Relaxed structures from a DFT study of these cases:
- Ti in place of one Ni atom in the top plane of the Ni-terminated δ-Ni2Si(100) surface; axes b < a < c
- Ti in place of one Ni atom 0.7 Å below the Ni-terminated δ-Ni2Si(100) surface; axes b < a < c
- Ti in place of one Ni atom 3.8 Å below the Ni-terminated δ-Ni2Si(100) surface; axes b < a < c
- Ti in place of one Ni atom 4.4 Å below the Ni-terminated δ-Ni2Si(100) surface; axes b < a < c

They can include metastable forms, forms that only their symmetry keeps from distorting, and reference structures, such as a clean host or a free molecule. Many lattices were held, and may come from another functional. Learned potentials proposed many of the starting structures, and made any amorphous part.

A slab (39 Ni, 20 Si and 1 Ti atoms), relaxed in rev-vdW-DF2 with the first 24 atoms held:
60
Lattice="7.9554 0 0 -3.4654 6.5672 0 0 0 25.6" pbc="T T F"
Ni 0.833 1.489 5.5
Ni -0.9 4.773 5.5
Ni 3.056 2.662 6.145
Ni 1.323 5.945 6.145
Si 6.811 0.446 6.372
Si 5.078 3.729 6.372
Si 2.833 0.446 6.732
Si 1.101 3.729 6.732
Ni -0.922 2.662 6.958
Ni -2.655 5.945 6.958
Ni 4.811 1.489 7.603
Ni 3.078 4.773 7.603
Ni 1.412 1.794 8.006
Ni -0.321 5.078 8.006
Ni 7.145 0.622 8.652
Ni 5.412 3.905 8.652
Si 3.39 2.838 8.878
Si 1.657 6.122 8.878
Si -0.588 2.838 9.238
Si -2.321 6.122 9.238
Ni 3.167 0.622 9.464
Ni 1.434 3.905 9.464
Ni 5.39 1.794 10.109
Ni 3.657 5.078 10.109
Ni 0.815 1.482 10.532
Ni -0.917 4.762 10.532
Ni 3.051 2.66 11.135
Ni 1.319 5.943 11.135
Si 6.805 0.444 11.401
Si 5.072 3.725 11.407
Si 2.825 0.441 11.743
Si 1.087 3.723 11.748
Ni -0.922 2.664 12.023
Ni -2.658 5.943 12.024
Ni 4.791 1.479 12.6
Ni 3.054 4.76 12.581
Ni 1.413 1.781 13.021
Ni -0.33 5.087 13.021
Ni 7.135 0.633 13.661
Ni 5.417 3.893 13.675
Si 3.386 2.837 13.923
Si 1.654 6.119 13.929
Si -0.627 2.815 14.326
Si -2.339 6.115 14.322
Ni 3.15 0.612 14.497
Ni 1.4 3.886 14.475
Ni 3.607 5.063 15.006
Ni 5.329 1.754 15.134
Ni 0.895 1.56 15.546
Ni -0.796 4.788 15.547
Ni 3.074 2.606 16.176
Ni 1.305 5.994 16.186
Si 5.051 3.779 16.566
Si 6.834 0.392 16.655
Ni -2.667 5.939 16.664
Si 2.737 0.384 16.829
Ni -0.948 2.651 16.783
Si 1.121 3.737 16.828
Ni 3.084 4.755 17.398
Ti 4.803 1.512 17.679

A slab (39 Ni, 20 Si and 1 Ti atoms), relaxed in rev-vdW-DF2 with the first 24 atoms held:
60
Lattice="7.9554 0 0 -3.4654 6.5672 0 0 0 25.6" pbc="T T F"
Ni 0.833 1.489 5.5
Ni -0.9 4.773 5.5
Ni 3.056 2.662 6.145
Ni 1.323 5.945 6.145
Si 6.811 0.446 6.372
Si 5.078 3.729 6.372
Si 2.833 0.446 6.732
Si 1.101 3.729 6.732
Ni -0.922 2.662 6.958
Ni -2.655 5.945 6.958
Ni 4.811 1.489 7.603
Ni 3.078 4.773 7.603
Ni 1.412 1.794 8.006
Ni -0.321 5.078 8.006
Ni 7.145 0.622 8.652
Ni 5.412 3.905 8.652
Si 3.39 2.838 8.878
Si 1.657 6.122 8.878
Si -0.588 2.838 9.238
Si -2.321 6.122 9.238
Ni 3.167 0.622 9.464
Ni 1.434 3.905 9.464
Ni 5.39 1.794 10.109
Ni 3.657 5.078 10.109
Ni 0.807 1.493 10.524
Ni -0.897 4.754 10.533
Ni 1.322 5.945 11.121
Ni 3.059 2.664 11.153
Si 6.804 0.459 11.423
Si 5.086 3.719 11.379
Si 2.837 0.435 11.736
Si 1.093 3.743 11.765
Ni -2.654 5.939 11.96
Ni -0.912 2.676 12.072
Ni 4.807 1.443 12.606
Ni 3.052 4.815 12.585
Ni 1.411 1.771 12.972
Ni -0.356 5.098 13.053
Ni 5.392 3.89 13.636
Ni 7.155 0.643 13.704
Si 3.359 2.824 13.835
Si 1.697 6.163 14.036
Si -2.339 6.102 14.221
Si -0.678 2.836 14.429
Ni 1.378 3.939 14.397
Ni 3.133 0.591 14.513
Ni 3.639 5.005 15.039
Ni 5.273 1.8 15.088
Ni 0.975 1.596 15.409
Ni -1.034 4.792 15.733
Ni 2.981 2.723 16.049
Ni 1.28 5.946 16.268
Si 0.973 3.668 16.726
Si 5.072 3.679 16.693
Ni -0.942 2.316 16.835
Ti -3.095 6.323 16.751
Si 2.807 0.494 16.853
Ni 3.09 4.706 17.443
Ni 4.552 1.681 17.564
Si 6.179 0.342 17.9

A slab (39 Ni, 20 Si and 1 Ti atoms), relaxed in rev-vdW-DF2 with the first 24 atoms held:
60
Lattice="7.9554 0 0 -3.4654 6.5672 0 0 0 25.6" pbc="T T F"
Ni 0.833 1.489 5.5
Ni -0.9 4.773 5.5
Ni 3.056 2.662 6.145
Ni 1.323 5.945 6.145
Si 6.811 0.446 6.372
Si 5.078 3.729 6.372
Si 2.833 0.446 6.732
Si 1.101 3.729 6.732
Ni -0.922 2.662 6.958
Ni -2.655 5.945 6.958
Ni 4.811 1.489 7.603
Ni 3.078 4.773 7.603
Ni 1.412 1.794 8.006
Ni -0.321 5.078 8.006
Ni 7.145 0.622 8.652
Ni 5.412 3.905 8.652
Si 3.39 2.838 8.878
Si 1.657 6.122 8.878
Si -0.588 2.838 9.238
Si -2.321 6.122 9.238
Ni 3.167 0.622 9.464
Ni 1.434 3.905 9.464
Ni 5.39 1.794 10.109
Ni 3.657 5.078 10.109
Ni 0.822 1.494 10.53
Ni -0.902 4.76 10.53
Ni 3.055 2.665 11.142
Ni 1.325 5.944 11.142
Si 6.811 0.451 11.387
Si 5.082 3.727 11.387
Si 2.829 0.444 11.74
Si 1.095 3.727 11.755
Ni -0.916 2.665 12.031
Ni -2.647 5.95 11.986
Ni 4.789 1.478 12.597
Ni 3.071 4.77 12.587
Ni 1.416 1.788 13.035
Ni -0.325 5.087 13.035
Ni 7.155 0.637 13.643
Ni 5.43 3.908 13.643
Si 3.403 2.848 13.897
Si 1.67 6.129 13.897
Si -2.327 6.121 14.264
Si -0.604 2.832 14.354
Ni 3.138 0.608 14.532
Ni 1.417 3.898 14.457
Ni 5.356 1.779 15.044
Ni 3.704 5.104 15.048
Ni 0.884 1.41 15.636
Ni -0.94 4.863 15.637
Ni 2.999 2.685 16.119
Ni 1.308 5.886 16.118
Si 6.675 0.46 16.619
Si 5.013 3.611 16.624
Ni -0.882 2.684 16.757
Si 1.101 3.729 16.816
Si 3.056 0.564 16.892
Ti -2.545 6.007 17.191
Ni 3.145 4.809 17.38
Ni 4.911 1.541 17.492

A slab (39 Ni, 20 Si and 1 Ti atoms), relaxed in rev-vdW-DF2 with the first 24 atoms held:
60
Lattice="7.9554 0 0 -3.4654 6.5672 0 0 0 25.6" pbc="T T F"
Ni 0.833 1.489 5.5
Ni -0.9 4.773 5.5
Ni 3.056 2.662 6.145
Ni 1.323 5.945 6.145
Si 6.811 0.446 6.372
Si 5.078 3.729 6.372
Si 2.833 0.446 6.732
Si 1.101 3.729 6.732
Ni -0.922 2.662 6.958
Ni -2.655 5.945 6.958
Ni 4.811 1.489 7.603
Ni 3.078 4.773 7.603
Ni 1.412 1.794 8.006
Ni -0.321 5.078 8.006
Ni 7.145 0.622 8.652
Ni 5.412 3.905 8.652
Si 3.39 2.838 8.878
Si 1.657 6.122 8.878
Si -0.588 2.838 9.238
Si -2.321 6.122 9.238
Ni 3.167 0.622 9.464
Ni 1.434 3.905 9.464
Ni 5.39 1.794 10.109
Ni 3.657 5.078 10.109
Ni 0.831 1.488 10.52
Ni -0.885 4.78 10.532
Ni 1.344 5.957 11.149
Ni 3.049 2.659 11.162
Si 6.846 0.464 11.341
Si 5.098 3.74 11.325
Si 2.844 0.427 11.748
Si 1.091 3.749 11.748
Ni -0.931 2.704 12.057
Ni -2.625 5.915 12.058
Ni 4.845 1.51 12.594
Ni 3.114 4.791 12.595
Ni 1.339 1.757 12.967
Ni -0.364 5.056 13.061
Ni 7.184 0.643 13.564
Si 3.181 2.73 13.69
Ti 5.341 3.869 13.939
Si 1.724 6.159 13.908
Si -0.422 2.767 14.401
Si -2.286 6.302 14.401
Ni 3.27 0.615 14.471
Ni 1.485 3.997 14.471
Ni 5.545 1.642 15.083
Ni 3.617 5.295 15.083
Ni 1.23 1.7 15.588
Ni -0.732 4.864 15.6
Ni 3.398 2.844 15.937
Ni 1.386 5.981 16.234
Ni -0.742 2.646 16.734
Ni -2.568 6.107 16.735
Si 2.968 0.616 16.812
Si 1.316 3.747 16.811
Si 5.285 3.841 16.88
Si 6.798 0.441 17.021
Ni 4.911 1.642 17.46
Ni 3.259 4.773 17.461

A slab (39 Ni, 20 Si and 1 Ti atoms), relaxed in rev-vdW-DF2 with the first 24 atoms held:
60
Lattice="7.9554 0 0 -3.4654 6.5672 0 0 0 25.6" pbc="T T F"
Ni 0.833 1.489 5.5
Ni -0.9 4.773 5.5
Ni 3.056 2.662 6.145
Ni 1.323 5.945 6.145
Si 6.811 0.446 6.372
Si 5.078 3.729 6.372
Si 2.833 0.446 6.732
Si 1.101 3.729 6.732
Ni -0.922 2.662 6.958
Ni -2.655 5.945 6.958
Ni 4.811 1.489 7.603
Ni 3.078 4.773 7.603
Ni 1.412 1.794 8.006
Ni -0.321 5.078 8.006
Ni 7.145 0.622 8.652
Ni 5.412 3.905 8.652
Si 3.39 2.838 8.878
Si 1.657 6.122 8.878
Si -0.588 2.838 9.238
Si -2.321 6.122 9.238
Ni 3.167 0.622 9.464
Ni 1.434 3.905 9.464
Ni 5.39 1.794 10.109
Ni 3.657 5.078 10.109
Ni 0.77 1.455 10.571
Ni -0.938 4.752 10.564
Ni 3.081 2.675 11.127
Ni 1.275 5.921 11.13
Si 6.746 0.411 11.466
Si 5.072 3.726 11.479
Si 2.766 0.488 11.676
Si 1.098 3.65 11.676
Ni -0.942 2.647 12.108
Ni -2.679 5.937 12.108
Ni 4.727 1.402 12.67
Ni 2.959 4.753 12.67
Ni 1.441 1.811 13.082
Ti -0.353 5.061 13.224
Ni 7.195 0.649 13.719
Ni 5.397 3.898 13.743
Si 3.367 2.827 14.027
Si 1.802 6.198 14.166
Si -0.655 2.77 14.498
Si -2.414 6.105 14.498
Ni 3.13 0.59 14.626
Ni 1.388 3.893 14.626
Ni 5.323 1.781 15.167
Ni 3.608 5.031 15.167
Ni 0.926 1.537 15.672
Ni -0.894 4.775 15.775
Ni 3.053 2.66 16.262
Ni 1.23 5.895 16.321
Ni -0.96 2.591 16.879
Ni -2.734 5.953 16.879
Si 6.662 0.366 17.005
Si 2.773 0.46 16.952
Si 1.079 3.67 16.952
Si 5.008 3.691 17.016
Ni 4.748 1.469 17.578
Ni 3.027 4.731 17.578
